Relaxed surfaces of Si13Ta20 (C2/c)

Miller indices refer to the conventional cell with roughly a = 48.3 Å, b = 6.6 Å, c = 6.5 Å, beta = 92.5°. A slab's termination, or an adsorbate's site, needn't be the most stable one. Unless it was free, the lattice is the bulk crystal's, which may come from another functional.

A (221) slab (104 Si and 160 Ta atoms), relaxed in r2SCAN with the first 109 atoms held:
264
Lattice="14.6189 0 0 0.5639 24.4603 0 0 0 27.8194" pbc="T T F"
Ta 0.29 6.616 11.545
Ta 3.706 3.033 11.567
Ta 10.024 6.616 11.572
Si 11.158 17.377 11.601
Si 8.649 20.319 11.589
Ta 8.045 12.466 11.69
Si 14.845 17.386 11.664
Ta 12.465 4.855 11.803
Ta 2.778 21.559 11.9
Ta 0.289 3.098 12.035
Ta 6.604 6.681 12.036
Ta 8.629 17.395 12.009
Ta 10.023 3.102 12.061
Ta 14.394 12.946 12.134
Si 12.464 1.926 12.212
Ta 8.112 9.101 12.223
Si 4.581 23.401 12.246
Ta 4.678 12.546 12.259
Si 2.322 13.684 12.254
Si 6.063 17.367 12.271
Si 0.954 23.409 12.3
Ta 2.256 10.919 12.439
Si 2.489 17.39 12.43
Ta 6.605 3.167 12.528
Ta 4.668 9.159 12.64
Si 8.75 14.682 12.561
Ta 13.028 23.456 12.622
Ta 14.407 9.157 12.676
Ta 11.009 13.02 12.664
Ta 4.258 19.287 12.699
Si 4.778 5.016 12.931
Si 8.406 5.009 12.878
Si 2.236 7.995 12.857
Si 10.485 23.498 12.945
Si 13.028 20.519 13.019
Si 6.858 23.506 12.998
Ta 11.006 9.227 13.177
Ta 4.255 15.494 13.211
Ta 0.857 19.357 13.2
Ta 10.595 19.355 13.235
Ta 8.095 0.887 13.348
Ta 2.235 5.058 13.253
Si 6.514 13.832 13.314
Si 12.775 11.125 13.445
Ta 13.007 17.595 13.437
Si 10.683 5.113 13.63
Si 14.31 5.106 13.575
Si 9.201 11.147 13.605
Si 12.942 14.83 13.621
Ta 10.585 15.969 13.617
Si 2.236 2.128 13.664
Ta 0.869 15.568 13.742
Ta 7.152 19.414 13.652
Ta 4.677 0.952 13.814
Ta 14.411 0.956 13.84
Ta 8.66 21.833 13.84
Ta 6.635 11.119 13.867
Ta 12.485 6.956 13.975
Ta 2.799 23.659 14.072
Si 0.419 11.129 14.211
Ta 7.219 16.048 14.186
Ta 10.994 1.021 14.309
Si 6.615 8.195 14.286
Si 4.106 11.137 14.275
Ta 5.24 21.898 14.304
Ta 14.974 21.898 14.33
Ta 9.07 7.021 14.447
Ta 12.486 3.438 14.469
Ta 4.184 7.021 14.473
Si 5.319 17.782 14.502
Si 2.809 20.725 14.491
Ta 2.206 12.872 14.592
Si 9.006 17.791 14.566
Ta 6.626 5.261 14.705
Ta 11.558 21.964 14.802
Ta 9.068 3.504 14.937
Ta 0.764 7.086 14.938
Ta 2.79 17.801 14.91
Ta 4.184 3.508 14.963
Ta 8.555 13.351 15.035
Si 6.625 2.331 15.114
Ta 2.272 9.506 15.125
Si 13.36 23.806 15.147
Ta 13.458 12.951 15.161
Si 11.101 14.09 15.156
Si 14.842 17.773 15.172
Si 9.733 23.814 15.202
Ta 11.036 11.325 15.341
Si 11.268 17.795 15.332
Ta 0.766 3.573 15.429
Ta 13.448 9.564 15.542
Si 2.911 15.087 15.463
Ta 7.189 23.862 15.524
Ta 8.567 9.562 15.578
Ta 5.169 13.426 15.566
Ta 13.038 19.693 15.601
Si 2.567 5.414 15.78
Si 13.558 5.421 15.833
Si 11.016 8.401 15.758
Si 4.646 23.904 15.846
Si 7.188 20.924 15.921
Si 1.018 23.911 15.899
Ta 5.166 9.632 16.078
Ta 13.035 15.899 16.113
Ta 4.756 19.761 16.137
Ta 9.637 19.763 16.101
Ta 2.255 1.292 16.249
Ta 11.015 5.463 16.155
Si 0.674 14.238 16.216
Ta 13.936 4.012 7.606
Si 11.396 4.348 7.653
Si 7.674 4.354 7.714
Si 14.001 1.21 7.887
Ta 1.711 0.031 8.251
Ta 11.415 0.551 8.301
Si 11.963 10.271 8.294
Ta 14.571 22.838 8.303
Ta 9.505 6.129 8.431
Si 3.718 7.145 8.545
Si 1.245 10.437 8.461
Si 14.556 19.993 8.699
Ta 2.261 21.24 8.709
Ta 8.057 0.254 8.763
Ta 9.481 2.67 8.784
Ta 6.148 6.125 8.807
Ta 1.21 6.334 8.823
Ta 13.825 11.914 8.808
Ta 3.668 4.444 8.885
Ta 11.971 20.741 8.903
Si 10.445 22.939 8.903
Si 3.74 1.577 9.197
Ta 6.245 2.761 9.224
Ta 12.447 6.24 9.247
Si 8.125 13.323 9.161
Si 11.897 17.046 9.235
Ta 14.492 17.081 9.198
Ta 8.634 21.195 9.237
Si 6.781 22.97 9.183
Ta 1.206 2.628 9.295
Ta 13.915 8.737 9.399
Ta 10.419 12.116 9.392
Si 14.624 14.279 9.378
Ta 8.084 10.524 9.527
Si 8.154 16.784 9.46
Ta 12.481 2.769 9.635
Ta 5.662 12.554 9.641
Ta 10.557 8.67 9.736
Ta 4.248 23.037 9.689
Si 8.019 7.728 9.838
Ta 9.945 18.785 9.882
Si 10.655 4.574 10.021
Si 14.262 4.605 9.976
Ta 5.531 8.615 9.966
Ta 2.146 12.588 9.975
Si 4.297 20.036 10.035
Si 12.661 23.072 9.971
Si 3.954 10.705 10.21
Si 12.3 13.495 10.198
Si 4.113 14.528 10.198
Si 1.7 23.108 10.151
Ta 2.204 8.77 10.278
Ta 8.086 4.66 10.37
Ta 10.053 15.121 10.421
Ta 6.797 18.838 10.395
Ta 1.793 19.027 10.428
Ta 13.929 0.449 10.503
Ta 4.207 17.206 10.489
Si 1.918 4.704 10.714
Si 5.499 4.662 10.689
Si 0.419 10.708 10.679
Ta 1.764 15.601 10.707
Si 8.091 1.73 10.834
Ta 13.003 19.014 10.809
Ta 5.637 0.536 10.899
Ta 10.538 0.503 10.908
Ta 12.46 10.75 10.944
Ta 6.617 15.084 10.955
Ta 14.5 21.459 10.987
Ta 3.705 6.521 11.149
Ta 8.659 23.236 11.12
Si 6.23 10.698 11.299
Si 9.929 10.691 11.339
Ta 13.072 15.652 11.253
Ta 2.228 0.623 11.41
Si 12.457 7.793 11.396
Ta 6.199 21.479 11.389
Ta 11.093 21.515 11.384
Si 6.9 11.539 16.369
Ta 7.141 17.98 16.368
Si 11.023 2.527 16.48
Si 8.456 5.526 16.49
Si 3.421 11.615 16.497
Si 7.098 15.178 16.526
Ta 1.322 19.767 16.506
Ta 4.763 16.344 16.583
Ta 9.679 15.933 16.668
Ta 2.805 22.24 16.724
Ta 8.548 1.422 16.846
Ta 13.472 1.361 16.75
Si 4.818 5.494 16.782
Ta 0.799 11.554 16.77
Ta 6.621 7.36 16.883
Ta 11.578 24.059 16.997
Ta 5.198 1.391 17.094
Ta 3.283 7.588 17.139
Si 9.184 11.52 17.088
Ta 1.407 16.454 17.13
Ta 6.68 3.829 17.23
Si 12.854 11.61 17.204
Ta 14.056 22.327 17.243
Si 11.593 21.122 17.309
Ta 12.926 7.466 17.386
Si 0.819 8.417 17.388
Si 14.123 18.149 17.388
Ta 9.104 22.294 17.351
Si 3.226 18.24 17.511
Ta 3.256 3.555 17.582
Ta 0.797 5.603 17.587
Ta 10.93 13.273 17.553
Ta 5.783 22.387 17.572
Ta 12.837 3.973 17.752
Ta 9.576 7.458 17.754
Ta 2.803 13.838 17.85
Ta 11.597 18.126 17.816
Ta 11.042 9.934 17.9
Si 0.696 2.856 18.018
Ta 7.667 13.315 18.076
Si 9.026 18.162 18.082
Ta 9.694 4.019 18.18
Si 7.506 24.249 18.199
Ta 0.811 0.035 18.344
Ta 7.607 9.859 18.29
Ta 2.694 10.121 18.319
Ta 5.229 11.695 18.311
Ta 7.252 20.038 18.333
Si 3.911 24.182 18.253
Ta 14.011 13.807 18.378
Si 5.086 8.994 18.641
Si 5.316 14.38 18.634
Si 11.756 15.413 18.594
Si 7.73 5.742 18.735
Si 5.439 18.279 18.706
Ta 3.866 20.455 18.666
Ta 11.095 1.635 18.842
Si 11.421 5.881 18.782
Ta 14.105 10.179 18.762
Ta 7.254 16.332 18.816
Si 1.294 21.159 18.816
Ta 13.455 20.086 18.862
Si 13.475 24.268 18.981
Si 9.758 24.383 19.03
Ta 3.777 16.351 19.171
Ta 1.319 18.439 19.209
Si 1.283 12.087 19.341
Ta 10.236 20.113 19.313
Ta 11.558 22.626 19.333
Si 9.404 14.642 19.421
Ta 13.649 16.786 19.395
Si 12.148 11.829 19.531
Ta 9.524 11.876 19.532
Si 1.32 15.594 19.65
Ta 10.214 16.99 19.977
Si 8.2 18.54 20.287
Si 12.101 18.622 20.474

A (51-2) slab (104 Si and 160 Ta atoms), relaxed in r2SCAN with the first 99 atoms held:
264
Lattice="14.6493 0 0 -0.4723 25.0567 0 0 0 26.8001" pbc="T T F"
Ta 10.508 17.404 11.22
Ta 1.698 15.309 11.316
Ta 4.603 19.247 11.262
Ta 7.031 8.931 11.427
Ta 11.929 8.916 11.397
Ta 2.665 2.831 11.51
Ta 7.555 2.824 11.484
Si 14.082 13.653 11.545
Ta 2.688 21.78 11.583
Ta 12.449 21.791 11.61
Si 9.487 7.78 11.7
Ta 12.91 15.837 11.694
Si 5.109 1.681 11.799
Ta 8.093 15.428 11.764
Ta 3.644 9.038 11.86
Si 10.708 14.715 11.864
Si 0.238 20.641 11.909
Ta 13.884 2.951 11.963
Si 1.849 10.88 12.02
Si 5.377 10.982 12.007
Si 1.037 4.82 12.089
Si 12.05 4.834 12.143
Ta 4.694 15.951 12.123
Ta 9.023 21.906 12.06
Si 7.188 23.792 12.242
Si 10.822 23.778 12.19
Si 6.494 17.716 12.254
Ta 13.91 11.011 12.368
Si 2.741 17.643 12.377
Ta 9.5 4.914 12.457
Si 11.396 11.149 12.635
Ta 0.227 17.78 12.645
Ta 4.636 23.878 12.555
Si 3.314 5.014 12.823
Si 6.948 5 12.77
Si 7.642 11.075 12.758
Ta 9.442 12.841 12.889
Si 2.086 23.958 12.87
Si 13.1 23.972 12.923
Ta 0.725 0.784 13.049
Ta 5.114 6.886 12.952
Si 8.76 17.809 13.006
Si 12.288 17.911 12.992
Si 13.899 8.151 13.103
Si 3.428 14.077 13.149
Si 9.499 2.054 13.213
Ta 6.044 13.364 13.249
Ta 10.492 19.754 13.152
Ta 1.226 12.955 13.319
Si 4.65 21.012 13.312
Ta 1.688 7.001 13.403
Ta 11.449 7.012 13.429
Ta 7.054 0.911 13.529
Ta 11.944 0.904 13.502
Si 0.055 15.139 13.467
Ta 2.207 19.876 13.615
Ta 7.105 19.861 13.585
Ta 9.534 9.545 13.75
Ta 12.438 13.483 13.697
Ta 3.628 11.388 13.792
Ta 5.115 3.452 13.859
Ta 13.89 5.288 13.871
Ta 8.015 7.128 13.883
Ta 3.626 1.03 13.98
Ta 4.641 18.151 14.047
Ta 0.254 22.411 13.956
Ta 9.028 24.251 13.968
Ta 10.48 16.056 14.142
Ta 13.384 19.994 14.089
Ta 6.061 9.663 14.224
Ta 1.687 3.571 14.31
Ta 11.447 3.578 14.337
Ta 1.163 9.678 14.254
Si 8.214 14.4 14.372
Ta 6.581 22.538 14.436
Ta 11.469 22.527 14.41
Si 3.619 8.527 14.527
Ta 7.043 16.584 14.52
Si 13.891 2.428 14.626
Ta 2.225 16.175 14.59
Ta 12.426 9.785 14.687
Si 4.84 15.462 14.69
Si 9.019 21.388 14.736
Ta 8.016 3.698 14.79
Si 10.631 11.628 14.847
Si 14.158 11.729 14.833
Si 9.818 5.567 14.916
Ta 3.155 22.653 14.887
Si 6.183 5.581 14.969
Ta 13.476 16.698 14.95
Si 4.955 24.525 15.016
Si 0.626 18.463 15.081
Si 1.32 24.539 15.069
Ta 8.042 11.758 15.194
Si 11.522 18.39 15.204
Ta 3.633 5.661 15.284
Ta 13.418 24.625 15.382
Si 5.528 11.896 15.462
Ta 9.008 18.527 15.471
Si 11.013 6.473 7.547
Si 6.601 0.374 7.629
Si 1.773 19.396 7.733
Ta 13.334 5.427 7.996
Ta 8.507 5.893 8.017
Ta 8.464 24.404 8.091
Ta 3.625 24.857 8.106
Ta 11.001 3.78 8.235
Ta 0.714 9.578 8.232
Ta 4.088 18.302 8.187
Ta 13.917 18.812 8.202
Ta 6.126 22.729 8.332
Ta 5.062 5.797 8.44
Ta 6.644 7.961 8.429
Ta 1.705 16.717 8.411
Ta 2.218 1.882 8.492
Ta 0.184 24.765 8.538
Ta 11.98 20.853 8.582
Si 5.399 12.873 8.661
Ta 10.479 18.627 8.667
Ta 13.548 2.139 8.779
Si 0.721 7.002 8.825
Ta 12.845 8.055 8.841
Ta 3.251 8.208 8.802
Si 1.819 14.099 8.792
Si 10.996 0.978 8.866
Ta 8.442 1.928 8.915
Ta 7.582 14.635 8.879
Ta 8.688 21.1 8.867
Si 6.86 4.068 8.972
Si 7.747 10.14 9.037
Si 11.283 10.271 9.047
Ta 4.153 15.113 8.952
Si 12.367 16.909 8.971
Si 6.138 19.94 8.973
Ta 3.601 20.903 9.021
Si 3.284 4.103 9.108
Ta 9.574 8.296 9.1
Si 1.994 23.033 9.068
Ta 5.105 2.166 9.216
Si 13.064 23.06 9.21
Ta 13.972 14.763 9.272
Si 8.656 16.894 9.299
Ta 0.238 21.149 9.334
Ta 10.608 15.228 9.401
Ta 5.202 10.271 9.496
Ta 0.727 4.182 9.577
Si 2.651 10.563 9.555
Si 13.516 10.461 9.712
Ta 10.51 23.149 9.674
Ta 6.104 17.03 9.767
Si 9.14 4.241 9.908
Si 12.795 4.193 9.999
Si 9.404 13.145 9.985
Si 4.272 23.208 10.011
Ta 0.721 12.157 10.066
Si -0.106 17.11 10.107
Si 7.926 23.151 10.09
Ta 10.966 6.117 10.202
Si 3.464 17.108 10.223
Ta 6.566 0.013 10.29
Si 5.124 7.394 10.408
Ta 1.69 18.977 10.396
Si 0.716 1.32 10.501
Ta 11.917 12.571 10.534
Ta 7.572 6.209 10.621
Ta 2.672 6.27 10.639
Ta 7.147 12.204 10.554
Si 10.503 20.283 10.594
Ta 3.167 0.117 10.716
Ta 12.914 0.188 10.71
Si 5.9 14.364 10.677
Ta 3.623 12.795 10.805
Ta 8.079 19.123 10.768
Ta 12.962 19.078 10.805
Ta 0.726 8.839 10.892
Ta 9.503 10.639 10.927
Ta 10.948 2.711 11.026
Ta 5.11 4.53 11.016
Ta 13.876 6.372 11.086
Ta 6.085 21.671 11.133
Ta 0.243 23.501 11.117
Ta 9.488 0.279 11.163
Si 1.069 5.763 15.638
Si 1.754 11.85 15.638
Si 12.106 5.762 15.686
Ta 3.625 13.562 15.742
Si 10.848 24.729 15.721
Ta 13.914 7.634 15.787
Si 7.237 24.721 15.795
Ta 9.521 1.531 15.878
Si 8.038 8.799 15.851
Si 2.899 18.562 15.851
Si 6.381 18.649 15.872
Si 3.642 2.736 15.971
Si 12.216 14.818 16.014
Ta 4.633 20.497 15.995
Ta 0.16 14.117 16.109
Si 13.431 21.706 16.086
Ta 10.492 7.72 16.243
Ta 9.977 13.664 16.161
Si 8.835 15.903 16.212
Ta 6.097 1.639 16.338
Ta 5.53 7.811 16.344
Ta 3.656 10.302 16.441
Ta 1.269 20.615 16.417
Ta 1.152 1.722 16.452
Ta 6.623 14.242 16.531
Ta 13.892 4.189 16.573
Ta 2.185 7.844 16.622
Ta 10.927 20.637 16.557
Ta 12.454 1.734 16.728
Ta 12.389 12.067 16.743
Ta 9.037 23.153 16.669
Ta 8.04 5.939 16.757
Ta 7.591 20.672 16.814
Ta 9.843 10.437 16.95
Ta 13.416 18.909 16.895
Ta 3.179 24.901 16.851
Ta 10.5 4.228 17.027
Ta 0.18 10.36 16.982
Ta 4.635 16.777 16.981
Ta 5.476 4.358 17.074
Si 2.371 15.199 17.097
Ta 5.616 23.173 17.128
Ta 0.633 23.326 17.177
Si 12.338 9.309 17.304
Ta 6.637 10.42 17.27
Ta 10.972 16.942 17.285
Ta 1.113 17.345 17.289
Si 7.989 3.205 17.393
Ta 2.274 4.383 17.428
Si 3.127 22.172 17.498
Ta 12.053 23.388 17.506
Ta 7.582 17.418 17.718
Si 0.319 6.191 17.938
Si 3.94 6.357 17.905
Si 4.794 12.17 17.941
Si 8.19 12.415 17.917
Si 13.492 16.364 17.855
Si 10.576 0.108 18.028
Si 14.218 0.264 18.009
Ta 12.417 6.685 18.02
Ta 2.164 12.633 18.012
Ta 8.032 0.606 18.117
Si 9.396 19.143 18.088
Si 5.651 19.19 18.157
Ta 8.109 8.167 18.308
Ta 3.099 19.138 18.291
Ta 3.725 2.077 18.419
Si 14.269 12.572 18.527
Ta 12.259 14.26 18.461
Ta 9.008 14.81 18.489
Ta 13.282 21.054 18.546
Si 9.932 6.322 18.565
Si 6.233 6.469 18.623
Si 10.459 12.488 18.586
Si 5.548 0.227 18.657
Si 1.858 0.386 18.728
Ta 4.15 14.472 18.769
Si 11.609 19.189 18.834
Si 0.625 19.551 18.794
Ta 0.69 14.863 18.927
Si 6.407 15.516 18.88
Si 2.85 16.63 19.15

A (11-2) slab (104 Si and 160 Ta atoms), relaxed in r2SCAN with the first 102 atoms held:
264
Lattice="14.6493 0 0 -3.386 24.2313 0 0 0 26.8427" pbc="T T F"
Ta 7.579 17.275 11.21
Si 7.909 21.413 11.212
Ta 5.128 9.024 11.33
Ta 7.566 13.449 11.31
Si 4.275 21.414 11.267
Ta 2.667 4.887 11.429
Ta 7.556 4.883 11.401
Si 5.117 6.071 11.378
Si 5.109 0.151 11.523
Ta 2.665 1.337 11.511
Ta 7.555 1.336 11.483
Ta 5.109 3.108 11.456
Si 2.614 9.095 11.622
Ta 1.722 21.425 11.591
Si -1.139 8.995 11.725
Si 1.927 12.743 11.704
Ta 1.727 15.508 11.706
Ta -0.706 17.286 11.688
Ta 4.192 17.279 11.656
Si 1.736 18.461 11.658
Ta -0.689 13.459 11.773
Ta 4.129 13.874 11.8
Ta 13.883 4.894 11.898
Si -0.827 21.429 11.916
Ta 13.884 1.347 11.979
Si 10.186 21.43 11.971
Ta 10.562 13.884 12.245
Ta 10.471 17.29 12.177
Ta 0.752 7.275 12.332
Ta 0.661 10.682 12.264
Si 1.037 3.136 12.538
Ta -2.661 23.219 12.53
Si 12.05 3.137 12.593
Ta -2.66 19.672 12.611
Ta 7.094 10.692 12.708
Ta 11.912 11.107 12.735
Ta 11.929 7.28 12.82
Ta 9.496 9.058 12.803
Si 9.296 11.823 12.804
Si 12.362 15.571 12.784
Ta 9.5 3.141 12.917
Si 9.487 6.105 12.85
Ta 7.031 7.287 12.853
Si 8.608 15.471 12.886
Si 9.499 0.184 12.985
Ta 3.668 23.23 13.025
Ta 8.558 23.229 12.998
Si 6.105 18.495 13.13
Ta 3.667 19.683 13.108
Ta 8.556 19.679 13.079
Ta 6.114 21.458 13.052
Si 6.948 3.152 13.242
Ta 3.657 11.117 13.199
Ta 6.095 15.542 13.179
Si 3.314 3.153 13.296
Ta 3.644 7.291 13.299
Si 5.923 12.781 13.362
Si -0.022 15.486 13.536
Si 3.506 15.588 13.547
Ta 0.24 23.241 13.493
Ta 0.241 19.69 13.572
Ta 5.115 1.392 13.939
Ta 5.114 4.943 13.859
Si 1.849 9.045 13.885
Si 5.377 9.147 13.895
Si -0.568 11.852 14.069
Ta 1.711 17.342 14.133
Si 2.041 21.48 14.135
Ta 1.698 13.516 14.233
Si -1.593 21.481 14.19
Ta 1.688 4.95 14.324
Si -0.75 6.138 14.301
Ta -0.74 9.091 14.253
Si 13.891 0.217 14.446
Ta 1.687 1.403 14.406
Ta 11.447 1.403 14.434
Ta 13.89 3.175 14.379
Ta 11.449 4.954 14.352
Si 11.396 9.162 14.545
Ta 10.504 21.491 14.514
Si 7.642 9.062 14.648
Si 10.708 12.81 14.627
Ta 10.508 15.575 14.629
Ta -1.676 17.345 14.579
Ta 8.075 17.353 14.611
Si 10.517 18.528 14.581
Ta 8.093 13.526 14.696
Ta -1.739 13.941 14.724
Ta 8.015 4.961 14.821
Si 7.954 21.496 14.839
Ta 8.016 1.414 14.902
Si 4.318 21.497 14.894
Ta 4.603 17.357 15.1
Ta 9.442 10.749 15.187
Ta 4.694 13.951 15.168
Ta 9.534 7.342 15.255
Si 6.183 3.203 15.516
Si 9.818 3.203 15.461
Ta 6.122 19.738 15.534
Ta 6.12 23.285 15.453
Ta 1.226 10.759 15.631
Ta 6.044 11.173 15.658
Si 0.429 3.028 7.316
Si 11.758 15.366 7.606
Ta 0.858 7.276 7.751
Si -1.142 8.78 7.867
Si 2.533 9.16 7.912
Ta -2.713 23.089 7.958
Ta 11.902 19.576 8.051
Si -0.87 21.327 8.056
Si 10.065 21.385 8.127
Si 11.177 11.618 8.176
Ta 2.054 1.238 8.328
Ta 2.076 4.835 8.271
Ta 11.049 9.072 8.407
Si 11.063 5.782 8.484
Si 8.503 9.017 8.546
Ta -1.319 17.23 8.525
Si 11.06 0.31 8.607
Ta 10.979 3.048 8.566
Ta 13.545 4.73 8.599
Si 4.755 9.064 8.647
Si 7.686 12.885 8.582
Ta 13.55 1.35 8.666
Ta -1.323 13.455 8.671
Si 7.727 18.295 8.702
Ta 7.545 21.091 8.718
Ta 8.487 5.158 8.8
Ta 7.576 15.54 8.788
Si 5.019 21.372 8.832
Ta 8.484 0.943 8.892
Ta 10.063 13.831 8.885
Ta 10.194 17.127 8.86
Si 1.406 21.366 8.886
Ta 5.138 17.671 9.044
Ta 5.062 1.238 9.246
Si 6.883 3.059 9.22
Ta 5.054 4.882 9.16
Ta 5.195 13.397 9.22
Si 3.648 15.601 9.234
Ta 6.588 10.67 9.37
Si 0.602 11.685 9.44
Ta 1.925 13.816 9.425
Ta 1.677 17.237 9.448
Si 3.337 3.059 9.512
Ta 6.546 7.256 9.53
Ta 3.158 23.129 9.733
Ta 3.224 7.212 9.766
Ta 13.006 10.594 9.813
Si -0.054 15.384 9.751
Ta 3.139 19.642 9.81
Ta 12.859 7.185 9.931
Ta 0.721 8.988 9.853
Ta 3.144 11.003 9.936
Ta 0.735 3.081 10.022
Si 0.695 6.097 10.01
Ta -0.198 19.577 10.046
Ta -0.196 23.199 9.956
Ta -2.676 21.39 10.112
Ta 9.487 23.156 10.052
Si 0.688 0.091 10.168
Ta 9.518 19.615 10.159
Si 9.116 3.08 10.281
Si 12.787 3.08 10.325
Ta 9.527 11.05 10.301
Ta 12.006 15.444 10.281
Si 11.961 18.446 10.319
Ta 9.528 7.22 10.38
Si 11.758 12.652 10.466
Si 5.768 15.511 10.539
Si 9.339 15.5 10.605
Ta 6.131 23.167 10.57
Ta 6.114 19.65 10.707
Si 7.759 9.006 10.898
Si 11.247 9.072 10.943
Ta 10.959 4.835 10.996
Ta 10.962 1.364 11.071
Si 5.318 11.757 11.189
Si 3.626 6.15 15.708
Si 6.46 15.669 15.723
Si 3.628 0.257 15.838
Ta 3.619 3.203 15.829
Ta 1.182 7.387 15.778
Ta 6.049 7.38 15.794
Ta 3.615 9.13 15.792
Si 3.461 11.895 15.76
Si 2.789 15.54 15.845
Si 0.23 18.56 15.978
Ta -2.212 19.781 16.035
Ta 2.689 19.763 16.043
Ta 0.238 21.526 16.02
Ta -2.208 23.263 15.954
Ta 2.701 23.292 15.961
Ta 12.47 11.184 16.129
Ta 0.208 15.611 16.1
Si 1.045 3.214 16.227
Si 12.092 3.218 16.241
Ta 12.428 7.383 16.169
Si 0.013 12.875 16.225
Ta 9.042 19.794 16.433
Ta 9.033 23.28 16.362
Si 8.76 15.55 16.495
Si 12.233 15.615 16.551
Ta 13.892 5.003 16.711
Ta 13.887 1.458 16.843
Si 10.682 9.185 16.757
Si -0.415 9.131 16.897
Si 8.225 11.982 16.95
Ta 10.495 17.419 17.034
Si 7.217 21.543 16.999
Ta 5.494 1.503 17.246
Ta 5.502 4.977 17.167
Ta 10.485 5.056 17.194
Ta 8.037 9.18 17.23
Ta 10.501 13.523 17.163
Si 10.872 21.556 17.177
Ta 10.506 1.458 17.312
Si 7.995 6.177 17.304
Ta 8.043 3.251 17.406
Ta 2.152 13.576 17.421
Ta 2.089 17.358 17.415
Si 8.006 0.338 17.45
Ta 7.143 17.473 17.452
Ta 4.664 21.554 17.48
Ta 2.244 4.976 17.628
Ta 6.957 14.055 17.599
Si 4.608 18.585 17.585
Ta 2.241 1.511 17.706
Ta 4.63 15.73 17.693
Si 5.496 9.158 17.791
Ta 3.57 7.416 17.921
Ta -1.12 17.346 17.911
Ta 3.513 10.811 18.024
Si 2.117 21.568 17.986
Si 4.649 13.078 18.092
Ta -1.173 14.009 18.097
Ta 0.259 23.344 18.109
Si 1.704 9.1 18.173
Ta 0.171 11.27 18.199
Ta 0.255 19.802 18.19
Si -1.553 21.579 18.244
Ta 0.251 6.985 18.363
Ta 9.992 10.844 18.445
Si 4.078 3.27 18.49
Ta 10.033 7.574 18.466
Ta -3.088 23.728 18.517
Si 0.31 3.278 18.624
Ta 12.406 9.114 18.638
Ta 6.541 11.308 18.641
Ta 11.562 19.446 18.611
Ta 12.353 3.44 18.737
Si 12.336 6.297 18.657
Si 0.791 15.565 18.735
Ta 6.652 19.971 18.746
Ta 6.66 23.207 18.655
Si 12.376 0.194 18.806
Si 12.325 11.796 18.834
Si 11.483 15.61 18.887
Si 8.996 18.784 18.938
Ta 8.98 21.6 18.862
Ta 8.883 15.641 19.031
Si 9.876 3.305 19.148
Si 8.752 12.972 19.251
Si 6.423 15.879 19.494
